Relaxed structures from a DFT study of CHC adsorbed on Ir(111) precovered with 7.8 O per nm²

They can include metastable forms and reference structures, such as a clean host or a free molecule. Learned potentials proposed many of the starting structures, and made any amorphous part.

A slab (C2HIr96O8), relaxed in rev-vdW-DF2 with the first 64 atoms held:
107
Lattice="10.9144 0 0 -5.4572 9.4522 0 0 0 27.5" pbc="T T F"
Ir 1.364 0.788 6
Ir 4.093 0.788 6
Ir 6.822 0.788 6
Ir 9.55 0.788 6
Ir 0 3.151 6
Ir 2.729 3.151 6
Ir 5.457 3.151 6
Ir 8.186 3.151 6
Ir -1.364 5.514 6
Ir 1.364 5.514 6
Ir 4.093 5.514 6
Ir 6.822 5.514 6
Ir -2.729 7.877 6
Ir 0 7.877 6
Ir 2.729 7.877 6
Ir 5.457 7.877 6
Ir 0 0 8.228
Ir 2.729 0 8.228
Ir 5.457 0 8.228
Ir 8.186 0 8.228
Ir -1.364 2.363 8.228
Ir 1.364 2.363 8.228
Ir 4.093 2.363 8.228
Ir 6.822 2.363 8.228
Ir -2.729 4.726 8.228
Ir 0 4.726 8.228
Ir 2.729 4.726 8.228
Ir 5.457 4.726 8.228
Ir -4.093 7.089 8.228
Ir -1.364 7.089 8.228
Ir 1.364 7.089 8.228
Ir 4.093 7.089 8.228
Ir 0 1.575 10.456
Ir 2.729 1.575 10.456
Ir 5.457 1.575 10.456
Ir 8.186 1.575 10.456
Ir -1.364 3.938 10.456
Ir 1.364 3.938 10.456
Ir 4.093 3.938 10.456
Ir 6.822 3.938 10.456
Ir -2.729 6.301 10.456
Ir 0 6.301 10.456
Ir 2.729 6.301 10.456
Ir 5.457 6.301 10.456
Ir -4.093 8.665 10.456
Ir -1.364 8.665 10.456
Ir 1.364 8.665 10.456
Ir 4.093 8.665 10.456
Ir 1.364 0.788 12.684
Ir 4.093 0.788 12.684
Ir 6.822 0.788 12.684
Ir 9.55 0.788 12.684
Ir 0 3.151 12.684
Ir 2.729 3.151 12.684
Ir 5.457 3.151 12.684
Ir 8.186 3.151 12.684
Ir -1.364 5.514 12.684
Ir 1.364 5.514 12.684
Ir 4.093 5.514 12.684
Ir 6.822 5.514 12.684
Ir -2.729 7.877 12.684
Ir 0 7.877 12.684
Ir 2.729 7.877 12.684
Ir 5.457 7.877 12.684
Ir 2.729 0.002 14.859
Ir 8.178 0.005 14.862
Ir -1.349 2.373 14.91
Ir 1.37 2.352 14.931
Ir 4.078 2.372 14.923
Ir 6.829 2.364 14.924
Ir -2.729 4.726 14.922
Ir 0.007 4.722 14.86
Ir 2.741 4.727 14.931
Ir 5.456 4.725 14.859
Ir -1.364 7.09 14.922
Ir 1.364 7.071 14.91
Ir 4.103 7.101 14.918
Ir 6.807 7.098 14.915
Ir 0.003 9.446 14.924
Ir 5.452 9.438 14.918
Ir -0.013 1.615 17.147
Ir 8.202 1.593 17.1
Ir -2.725 6.299 17.099
Ir -0.007 6.278 17.149
Ir 2.688 6.292 17.147
Ir 1.357 8.642 17.1
Ir 5.564 1.514 17.155
Ir 2.742 1.598 17.189
Ir 1.419 3.907 17.151
Ir 4.081 3.916 17.188
Ir 6.883 3.902 17.183
Ir -1.347 3.957 17.15
Ir 5.452 6.344 17.209
Ir -4.132 8.648 17.209
Ir -1.302 8.632 17.183
Ir 4.104 8.658 17.218
O 4.161 0.776 18.43
O 5.502 3.098 18.429
O 6.874 5.486 18.436
O -2.677 7.846 18.436
O 1.344 0.823 18.454
O 9.496 0.861 18.459
O 4.052 5.514 18.455
O 2.638 7.887 18.459
C 0.331 4.535 18.575
C -0.801 5.192 18.871
H -1.363 5.517 19.743

A slab (C2HIr96O8), relaxed in rev-vdW-DF2 with the first 64 atoms held:
107
Lattice="10.9144 0 0 -5.4572 9.4522 0 0 0 27.5" pbc="T T F"
Ir 1.364 0.788 6
Ir 4.093 0.788 6
Ir 6.822 0.788 6
Ir 9.55 0.788 6
Ir 0 3.151 6
Ir 2.729 3.151 6
Ir 5.457 3.151 6
Ir 8.186 3.151 6
Ir -1.364 5.514 6
Ir 1.364 5.514 6
Ir 4.093 5.514 6
Ir 6.822 5.514 6
Ir -2.729 7.877 6
Ir 0 7.877 6
Ir 2.729 7.877 6
Ir 5.457 7.877 6
Ir 0 0 8.228
Ir 2.729 0 8.228
Ir 5.457 0 8.228
Ir 8.186 0 8.228
Ir -1.364 2.363 8.228
Ir 1.364 2.363 8.228
Ir 4.093 2.363 8.228
Ir 6.822 2.363 8.228
Ir -2.729 4.726 8.228
Ir 0 4.726 8.228
Ir 2.729 4.726 8.228
Ir 5.457 4.726 8.228
Ir -4.093 7.089 8.228
Ir -1.364 7.089 8.228
Ir 1.364 7.089 8.228
Ir 4.093 7.089 8.228
Ir 0 1.575 10.456
Ir 2.729 1.575 10.456
Ir 5.457 1.575 10.456
Ir 8.186 1.575 10.456
Ir -1.364 3.938 10.456
Ir 1.364 3.938 10.456
Ir 4.093 3.938 10.456
Ir 6.822 3.938 10.456
Ir -2.729 6.301 10.456
Ir 0 6.301 10.456
Ir 2.729 6.301 10.456
Ir 5.457 6.301 10.456
Ir -4.093 8.665 10.456
Ir -1.364 8.665 10.456
Ir 1.364 8.665 10.456
Ir 4.093 8.665 10.456
Ir 1.364 0.788 12.684
Ir 4.093 0.788 12.684
Ir 6.822 0.788 12.684
Ir 9.55 0.788 12.684
Ir 0 3.151 12.684
Ir 2.729 3.151 12.684
Ir 5.457 3.151 12.684
Ir 8.186 3.151 12.684
Ir -1.364 5.514 12.684
Ir 1.364 5.514 12.684
Ir 4.093 5.514 12.684
Ir 6.822 5.514 12.684
Ir -2.729 7.877 12.684
Ir 0 7.877 12.684
Ir 2.729 7.877 12.684
Ir 5.457 7.877 12.684
Ir 0.007 0 14.924
Ir 2.753 0.013 14.921
Ir 8.177 0.011 14.91
Ir 9.551 2.33 14.912
Ir 1.363 2.362 14.861
Ir 4.082 2.369 14.925
Ir 6.818 2.382 14.885
Ir -2.716 4.714 14.912
Ir 0.015 4.738 14.905
Ir 2.715 4.734 14.923
Ir 5.448 4.707 14.9
Ir -1.384 7.08 14.901
Ir 1.382 7.082 14.887
Ir 4.113 7.083 14.891
Ir 6.81 7.092 14.915
Ir 0.009 9.443 14.919
Ir 5.452 1.567 17.127
Ir -1.327 3.948 17.067
Ir 4.096 3.916 17.149
Ir -2.69 6.205 17.146
Ir 0.001 6.284 17.128
Ir -4.165 8.659 17.148
Ir 1.374 8.677 17.144
Ir 4.112 8.672 17.105
Ir 8.243 1.548 17.18
Ir -0.025 1.558 17.203
Ir 2.77 1.564 17.2
Ir 6.837 3.914 17.166
Ir 1.343 4.005 17.216
Ir 2.699 6.301 17.178
Ir 5.485 6.338 17.168
Ir -1.305 8.709 17.171
O 4.114 5.512 18.427
O -2.715 7.86 18.352
O 2.784 7.944 18.448
O 1.363 0.761 18.466
C 6.712 2.314 18.487
O -0.079 3.173 18.474
O 2.743 3.155 18.465
O 6.86 5.489 18.481
O 0.019 7.828 18.463
C 7.82 1.864 19.111
H 8.28 1.77 20.092

A slab (C2HIr96O8), relaxed in rev-vdW-DF2 with the first 64 atoms held:
107
Lattice="10.9144 0 0 -5.4572 9.4522 0 0 0 27.5" pbc="T T F"
Ir 1.364 0.788 6
Ir 4.093 0.788 6
Ir 6.822 0.788 6
Ir 9.55 0.788 6
Ir 0 3.151 6
Ir 2.729 3.151 6
Ir 5.457 3.151 6
Ir 8.186 3.151 6
Ir -1.364 5.514 6
Ir 1.364 5.514 6
Ir 4.093 5.514 6
Ir 6.822 5.514 6
Ir -2.729 7.877 6
Ir 0 7.877 6
Ir 2.729 7.877 6
Ir 5.457 7.877 6
Ir 0 0 8.228
Ir 2.729 0 8.228
Ir 5.457 0 8.228
Ir 8.186 0 8.228
Ir -1.364 2.363 8.228
Ir 1.364 2.363 8.228
Ir 4.093 2.363 8.228
Ir 6.822 2.363 8.228
Ir -2.729 4.726 8.228
Ir 0 4.726 8.228
Ir 2.729 4.726 8.228
Ir 5.457 4.726 8.228
Ir -4.093 7.089 8.228
Ir -1.364 7.089 8.228
Ir 1.364 7.089 8.228
Ir 4.093 7.089 8.228
Ir 0 1.575 10.456
Ir 2.729 1.575 10.456
Ir 5.457 1.575 10.456
Ir 8.186 1.575 10.456
Ir -1.364 3.938 10.456
Ir 1.364 3.938 10.456
Ir 4.093 3.938 10.456
Ir 6.822 3.938 10.456
Ir -2.729 6.301 10.456
Ir 0 6.301 10.456
Ir 2.729 6.301 10.456
Ir 5.457 6.301 10.456
Ir -4.093 8.665 10.456
Ir -1.364 8.665 10.456
Ir 1.364 8.665 10.456
Ir 4.093 8.665 10.456
Ir 1.364 0.788 12.684
Ir 4.093 0.788 12.684
Ir 6.822 0.788 12.684
Ir 9.55 0.788 12.684
Ir 0 3.151 12.684
Ir 2.729 3.151 12.684
Ir 5.457 3.151 12.684
Ir 8.186 3.151 12.684
Ir -1.364 5.514 12.684
Ir 1.364 5.514 12.684
Ir 4.093 5.514 12.684
Ir 6.822 5.514 12.684
Ir -2.729 7.877 12.684
Ir 0 7.877 12.684
Ir 2.729 7.877 12.684
Ir 5.457 7.877 12.684
Ir 2.73 0.003 14.863
Ir 8.18 0.021 14.899
Ir -1.345 2.372 14.917
Ir 1.37 2.356 14.924
Ir 4.08 2.373 14.913
Ir 6.832 2.364 14.916
Ir -2.715 4.743 14.906
Ir -0.014 4.717 14.899
Ir 2.724 4.734 14.898
Ir 5.476 4.711 14.892
Ir -1.362 7.098 14.928
Ir 1.366 7.076 14.9
Ir 4.106 7.098 14.903
Ir 6.808 7.1 14.913
Ir 0.003 9.426 14.91
Ir 5.454 9.442 14.918
Ir 0.039 1.602 17.136
Ir 5.484 1.573 17.075
Ir 1.435 3.912 17.148
Ir 4.106 3.933 17.092
Ir -2.72 6.335 17.107
Ir -0.01 6.321 17.145
Ir 2.692 6.278 17.136
Ir 1.359 8.648 17.1
Ir 2.777 1.632 17.209
Ir 8.133 1.567 17.154
Ir 6.804 3.862 17.164
Ir 5.435 6.331 17.173
Ir 4.108 8.608 17.183
Ir -4.12 8.65 17.212
Ir -1.297 8.671 17.21
Ir -1.317 3.996 17.258
O 9.54 0.793 18.391
O 4.059 5.442 18.448
O 6.824 5.477 18.393
O 1.383 0.828 18.462
O 4.198 0.844 18.472
O 8.157 3.11 18.483
O -2.684 7.866 18.465
O 2.644 7.87 18.46
C 0.427 4.57 18.61
C -0.649 5.323 18.902
H -1.226 5.612 19.777

A slab (C2HIr96O8), relaxed in rev-vdW-DF2 with the first 64 atoms held:
107
Lattice="10.9144 0 0 -5.4572 9.4522 0 0 0 27.5" pbc="T T F"
Ir 1.364 0.788 6
Ir 4.093 0.788 6
Ir 6.822 0.788 6
Ir 9.55 0.788 6
Ir 0 3.151 6
Ir 2.729 3.151 6
Ir 5.457 3.151 6
Ir 8.186 3.151 6
Ir -1.364 5.514 6
Ir 1.364 5.514 6
Ir 4.093 5.514 6
Ir 6.822 5.514 6
Ir -2.729 7.877 6
Ir 0 7.877 6
Ir 2.729 7.877 6
Ir 5.457 7.877 6
Ir 0 0 8.228
Ir 2.729 0 8.228
Ir 5.457 0 8.228
Ir 8.186 0 8.228
Ir -1.364 2.363 8.228
Ir 1.364 2.363 8.228
Ir 4.093 2.363 8.228
Ir 6.822 2.363 8.228
Ir -2.729 4.726 8.228
Ir 0 4.726 8.228
Ir 2.729 4.726 8.228
Ir 5.457 4.726 8.228
Ir -4.093 7.089 8.228
Ir -1.364 7.089 8.228
Ir 1.364 7.089 8.228
Ir 4.093 7.089 8.228
Ir 0 1.575 10.456
Ir 2.729 1.575 10.456
Ir 5.457 1.575 10.456
Ir 8.186 1.575 10.456
Ir -1.364 3.938 10.456
Ir 1.364 3.938 10.456
Ir 4.093 3.938 10.456
Ir 6.822 3.938 10.456
Ir -2.729 6.301 10.456
Ir 0 6.301 10.456
Ir 2.729 6.301 10.456
Ir 5.457 6.301 10.456
Ir -4.093 8.665 10.456
Ir -1.364 8.665 10.456
Ir 1.364 8.665 10.456
Ir 4.093 8.665 10.456
Ir 1.364 0.788 12.684
Ir 4.093 0.788 12.684
Ir 6.822 0.788 12.684
Ir 9.55 0.788 12.684
Ir 0 3.151 12.684
Ir 2.729 3.151 12.684
Ir 5.457 3.151 12.684
Ir 8.186 3.151 12.684
Ir -1.364 5.514 12.684
Ir 1.364 5.514 12.684
Ir 4.093 5.514 12.684
Ir 6.822 5.514 12.684
Ir -2.729 7.877 12.684
Ir 0 7.877 12.684
Ir 2.729 7.877 12.684
Ir 5.457 7.877 12.684
Ir 8.178 0.006 14.914
Ir 9.55 2.331 14.905
Ir 1.368 2.382 14.89
Ir 4.087 2.372 14.914
Ir 6.82 2.384 14.888
Ir -2.719 4.715 14.912
Ir -0.007 4.745 14.886
Ir 2.716 4.728 14.923
Ir 5.458 4.715 14.866
Ir -1.371 7.073 14.925
Ir 1.382 7.087 14.886
Ir 4.099 7.068 14.923
Ir 6.804 7.093 14.92
Ir -2.706 9.446 14.893
Ir 0.012 9.446 14.916
Ir -5.444 9.45 14.917
Ir 2.782 1.611 17.128
Ir 5.415 1.584 17.126
Ir -1.358 3.926 17.084
Ir 4.063 3.868 17.128
Ir -1.316 8.718 17.147
Ir 4.141 8.684 17.11
Ir -0.018 1.536 17.168
Ir 8.236 1.541 17.174
Ir 1.369 3.894 17.186
Ir 6.835 3.909 17.176
Ir -2.691 6.204 17.153
Ir -0.06 6.281 17.191
Ir 2.743 6.294 17.243
Ir 5.485 6.3 17.193
Ir -4.144 8.668 17.155
Ir 1.371 8.691 17.151
O 1.439 0.826 18.443
O -0.076 3.125 18.445
O -2.72 7.87 18.356
O 2.813 7.985 18.447
C 6.709 2.321 18.477
O 4.141 5.38 18.453
O 1.322 5.478 18.455
O 6.858 5.484 18.488
O 0.002 7.928 18.472
C 7.777 1.793 19.107
H 8.186 1.589 20.094
